Relaxed structures: In0.5Ga0.5P/In0.125Al0.8125Ga0.0625P on GaAs(001)

Each layer is strained to the substrate's lattice, and an alloy is one quasirandom cell.

A superlattice of the two layers (Al19Ga13In16P48), relaxed in r2SCAN:
96
Lattice="7.9917 0 0 0 7.9917 0 0 0 33.0995" pbc="T T T"
Ga 3.993 0.002 0.685
In 7.989 0.012 0.707
Ga 0.002 3.996 0.662
Ga 3.991 3.995 0.699
P 1.989 3.972 1.969
P 5.996 4.074 2.002
P 2.113 0.025 2.081
P 5.875 7.903 2.115
In 5.956 2.031 3.514
In 2.029 5.957 3.518
Ga 5.952 5.951 3.464
In 2.04 2.039 3.57
P 7.866 5.991 4.846
P 7.979 1.992 5
P 4.115 5.883 4.967
P 4.015 2.109 5.121
In 7.95 4.039 6.447
Ga 4.044 4.042 6.454
In 4.037 7.949 6.452
In 7.94 7.94 6.451
P 2.107 4.108 7.806
P 5.888 4.004 7.931
P 1.992 7.88 7.921
P 5.99 0.005 8.046
In 2.03 2.032 9.275
Ga 5.954 2.037 9.297
Ga 2.036 5.957 9.264
Ga 5.962 5.967 9.278
P 0 5.884 10.524
P 7.882 2.113 10.644
P 4.002 5.996 10.631
P 4.101 1.991 10.751
Ga 4.029 4.035 11.982
Ga 7.946 4.043 11.996
Ga 4.041 7.945 12.021
In 7.952 7.953 11.985
P 2.006 4.016 13.218
P 2.094 7.976 13.333
P 5.969 4.112 13.364
P 5.903 7.87 13.479
In 2.04 2.039 14.769
In 5.95 2.031 14.822
In 2.033 5.954 14.83
Ga 5.949 5.951 14.867
P 7.899 5.886 16.218
P 0.024 2.102 16.252
P 4.079 5.973 16.349
P 3.968 2.008 16.387
Al 0.002 3.991 17.64
In 0.008 7.988 17.629
Al 3.991 -0.001 17.655
Al 3.993 3.989 17.679
P 6.003 3.893 18.947
P 5.901 0.099 19.019
P 1.99 4.013 19.007
P 2.092 7.974 19.08
Al 2.011 2.011 20.354
Al 5.983 2.011 20.382
Al 2.011 5.98 20.383
In 5.984 5.975 20.383
P 0.008 1.997 21.689
P 3.99 2.009 21.708
P 0.1 5.995 21.78
P 3.898 5.987 21.8
Al 0.019 0.015 23.047
Al 0.019 3.98 23.045
Al 3.98 3.982 23.048
Al 3.979 0.017 23.052
P 5.985 3.995 24.332
P 1.997 0.01 24.383
P 5.997 0.002 24.351
P 2.01 3.985 24.364
Al 2.011 2.008 25.669
Al 5.981 2.009 25.666
Al 2.012 5.982 25.674
Ga 5.983 5.984 25.672
P 0.01 2.093 26.924
P 3.984 1.989 26.995
P 0.005 5.904 26.96
P 3.995 6.002 27.029
Al 0.019 3.978 28.342
Al 3.984 3.978 28.314
In 0.025 0.019 28.364
Al 3.981 0.019 28.355
P 5.981 3.894 29.592
P 5.893 0.103 29.722
P 2.022 3.989 29.688
P 2.106 0.007 29.818
Al 2.034 2.034 31.089
Al 5.962 2.038 31.06
Al 2.035 5.959 31.06
In 5.96 5.957 31.053
P 7.978 2.092 32.338
P 4.014 2.019 32.449
P 0.099 5.908 32.396
P 3.9 5.98 32.505
